Relaxed structures: Fm-3m Al(111) on Pnma YAlO3(100)

11 cells of Al(111) on 2 of YAlO3(100), with [2-31] along [010]; the film is strained by +3.5% and −2.5% in the plane and −0.1% along its normal. The learned potential PET-MAD placed the film on the substrate, for up to three pairs of terminations. DFT then relaxed up to 6 Å on each side of the interface, with the rest of the substrate held and the rest of the film rigid, and the same atoms of each slab alone.

The interface (Al94O84Y28), relaxed in r2SCAN+rVV10:
206
Lattice="0 7.3587 0 -10.336 0 0 0 0 44.8" pbc="T T F"
O -6.817 0.122 6.627
O -1.649 0.122 6.627
O -6.818 3.56 6.625
O -1.65 3.56 6.625
O -9.906 1.84 7.348
O -4.738 1.84 7.348
Y -7.61 5.521 7.28
Y -2.442 5.521 7.28
Al -5.29 0.093 7.628
Al -0.122 0.093 7.628
Al -5.291 3.587 7.627
Al -0.123 3.587 7.627
O -5.383 5.519 7.552
O -0.215 5.519 7.552
Y -7.716 1.843 7.707
Y -2.548 1.843 7.707
O -8.835 3.975 8.585
O -3.667 3.975 8.585
O -8.834 7.061 8.586
O -3.666 7.061 8.586
O -6.205 0.306 9.184
O -1.037 0.306 9.184
O -6.207 3.371 9.182
O -1.039 3.371 9.182
Y -10.219 5.519 9.895
Y -5.051 5.519 9.895
O -8.184 1.84 10.074
O -3.016 1.84 10.074
Al -7.756 0.017 10.184
Al -2.588 0.017 10.184
Al -7.756 3.662 10.185
Al -2.588 3.662 10.185
O -7.33 5.519 10.268
O -2.162 5.519 10.268
Y -5.219 1.84 10.512
Y -0.051 1.84 10.512
O -9.259 4.005 11.308
O -4.091 4.005 11.308
O -9.258 7.032 11.308
O -4.09 7.032 11.308
O -6.686 0.322 11.767
O -1.518 0.322 11.767
O -6.686 3.357 11.767
O -1.518 3.357 11.767
Y -7.813 5.519 12.588
Y -2.645 5.519 12.588
O -9.907 1.84 12.753
O -4.739 1.84 12.753
Al -5.168 0 12.865
Al 0 0 12.865
Al -5.168 3.679 12.865
Al 0 3.679 12.865
O -5.597 5.519 12.976
O -0.429 5.519 12.976
Y -7.691 1.84 13.141
Y -2.523 1.84 13.141
O -8.818 4.001 13.963
O -3.65 4.001 13.963
O -8.818 7.037 13.963
O -3.65 7.037 13.963
O -6.234 0.322 14.421
O -1.066 0.322 14.421
O -6.234 3.357 14.421
O -1.066 3.357 14.421
Y -10.275 5.519 15.242
Y -5.107 5.519 15.242
O -8.181 1.84 15.408
O -3.013 1.84 15.408
Al -7.752 0 15.519
Al -2.584 0 15.519
Al -7.752 3.679 15.519
Al -2.584 3.679 15.519
O -7.323 5.519 15.63
O -2.155 5.519 15.63
Y -5.229 1.84 15.795
Y -0.061 1.84 15.795
O -9.27 4.001 16.617
O -4.102 4.001 16.617
O -9.27 7.037 16.617
O -4.102 7.037 16.617
O -6.686 0.322 17.075
O -1.518 0.322 17.075
O -6.686 3.357 17.075
O -1.518 3.357 17.075
Y -7.813 5.519 17.897
Y -2.645 5.519 17.897
O -9.907 1.84 18.062
O -4.739 1.84 18.062
Al -5.168 0 18.173
Al 0 0 18.173
Al -5.168 3.679 18.173
Al 0 3.679 18.173
O -5.597 5.519 18.284
O -0.429 5.519 18.284
Y -7.691 1.84 18.449
Y -2.523 1.84 18.449
O -8.808 4 19.263
O -3.641 3.998 19.257
O -8.805 7.039 19.256
O -3.64 7.036 19.253
O -1.062 3.366 19.745
O -6.225 0.318 19.762
O -1.057 0.318 19.754
O -6.224 3.365 19.761
Y -10.283 5.517 20.531
Y -5.106 5.506 20.542
O -8.16 1.842 20.717
O -3.007 1.834 20.703
Al -7.753 0.005 20.832
Al -2.59 0.005 20.825
Al -2.585 3.661 20.834
Al -7.744 3.68 20.851
O -2.168 5.517 20.939
O -7.316 5.524 20.965
Y -0.059 1.865 21.117
Y -5.241 1.838 21.15
O -4.112 3.945 21.872
O -9.271 3.995 21.869
O -9.284 7.069 21.852
O -4.119 7.07 21.861
O -6.731 0.315 22.523
O -1.553 0.33 22.473
O -6.705 3.333 22.499
O -1.536 3.346 22.459
Y -2.604 5.476 23.205
Y -7.747 5.568 23.253
Al -10.298 7.298 23.338
O -4.822 1.801 23.441
O -9.98 1.88 23.377
Al -5.083 3.714 23.432
Al -10.266 3.769 23.397
O -5.563 5.484 23.448
Al -5.104 7.259 23.398
O -0.444 5.529 23.464
Y -2.598 1.787 23.927
Y -7.793 1.866 23.942
O -3.525 3.83 24.458
O -8.783 4.018 24.489
O -3.663 6.998 24.489
O -8.933 7.198 24.502
Al -3.209 3.755 26.3
Al -8.679 4.531 26.285
Al -3.91 6.463 26.259
Al -9.4 7.332 26.287
Al -0.435 2.835 26.587
Al -5.945 4.183 26.617
Al -6.658 6.812 26.62
Al -4.925 1.602 26.731
Al -1.087 5.492 26.663
Al -1.844 0.732 26.758
Al -7.685 2.025 26.912
Al -8.362 6.427 28.841
Al -3.641 0.373 28.903
Al -1.802 2.416 28.91
Al -4.585 3.11 28.925
Al -7.447 3.771 28.922
Al -10.209 4.373 28.893
Al -2.74 5.088 28.862
Al -5.517 5.748 28.882
Al -6.423 1.04 28.998
Al -9.338 1.697 28.961
Al -0.79 7.025 28.965
Al -8.034 0.657 31.192
Al -0.517 1.326 31.192
Al -3.336 1.995 31.192
Al -6.155 2.664 31.192
Al -8.974 3.333 31.192
Al -1.457 4.002 31.192
Al -4.276 4.671 31.192
Al -7.095 5.34 31.192
Al -9.914 6.009 31.192
Al -2.397 6.678 31.192
Al -5.215 7.347 31.192
Al -9.601 0.211 33.487
Al -2.083 0.88 33.487
Al -4.902 1.549 33.487
Al -7.721 2.218 33.487
Al -0.204 2.887 33.487
Al -3.023 3.556 33.487
Al -5.842 4.225 33.487
Al -8.661 4.894 33.487
Al -1.144 5.563 33.487
Al -3.963 6.232 33.487
Al -6.782 6.901 33.487
Al -3.669 0.465 35.774
Al -6.488 1.134 35.774
Al -9.307 1.803 35.774
Al -1.79 2.472 35.774
Al -4.609 3.141 35.774
Al -7.428 3.81 35.774
Al -10.247 4.479 35.774
Al -2.73 5.148 35.774
Al -5.548 5.817 35.774
Al -8.367 6.486 35.774
Al -0.85 7.155 35.774
Al -5.244 0.03 38.088
Al -8.063 0.699 38.088
Al -0.546 1.368 38.088
Al -3.365 2.037 38.088
Al -6.184 2.706 38.088
Al -9.003 3.375 38.088
Al -1.486 4.044 38.088
Al -4.304 4.713 38.088
Al -7.123 5.382 38.088
Al -9.942 6.051 38.088
Al -2.425 6.72 38.088

The strained slab of Fm-3m Al(111) alone (Al66), relaxed in r2SCAN+rVV10:
66
Lattice="0 7.3587 0 -10.336 0 0 0 0 25.6" pbc="T T F"
Al -9.543 0.114 7.053
Al -2.024 0.779 7.053
Al -4.842 1.447 7.054
Al -7.661 2.12 7.055
Al -0.146 2.788 7.056
Al -2.967 3.455 7.053
Al -5.786 4.123 7.055
Al -8.606 4.797 7.054
Al -1.087 5.463 7.053
Al -3.905 6.131 7.053
Al -6.724 6.8 7.053
Al -3.614 0.36 9.367
Al -6.434 1.028 9.365
Al -9.251 1.699 9.365
Al -1.735 2.368 9.366
Al -4.553 3.036 9.367
Al -7.373 3.706 9.366
Al -10.19 4.375 9.367
Al -2.675 5.044 9.366
Al -5.494 5.711 9.366
Al -8.313 6.381 9.366
Al -0.795 7.051 9.367
Al -8.021 0.618 11.652
Al -0.504 1.287 11.652
Al -3.323 1.956 11.652
Al -6.141 2.625 11.652
Al -8.96 3.294 11.652
Al -1.443 3.963 11.652
Al -4.262 4.632 11.652
Al -7.081 5.301 11.652
Al -9.9 5.97 11.652
Al -2.383 6.639 11.652
Al -5.202 7.308 11.652
Al -9.587 0.172 13.947
Al -2.07 0.841 13.947
Al -4.889 1.51 13.947
Al -7.708 2.179 13.947
Al -0.191 2.848 13.947
Al -3.009 3.517 13.947
Al -5.828 4.186 13.947
Al -8.647 4.855 13.947
Al -1.13 5.524 13.947
Al -3.949 6.193 13.947
Al -6.768 6.862 13.947
Al -3.656 0.426 16.233
Al -6.474 1.095 16.233
Al -9.293 1.764 16.233
Al -1.776 2.433 16.233
Al -4.595 3.102 16.233
Al -7.414 3.771 16.233
Al -10.233 4.44 16.233
Al -2.716 5.109 16.233
Al -5.535 5.778 16.233
Al -8.354 6.447 16.233
Al -0.837 7.116 16.233
Al -8.049 0.66 18.547
Al -0.532 1.329 18.547
Al -3.351 1.998 18.547
Al -6.17 2.667 18.547
Al -8.989 3.336 18.547
Al -1.472 4.005 18.547
Al -4.291 4.674 18.547
Al -7.11 5.343 18.547
Al -9.929 6.012 18.547
Al -2.412 6.681 18.547
Al -5.231 7.35 18.547
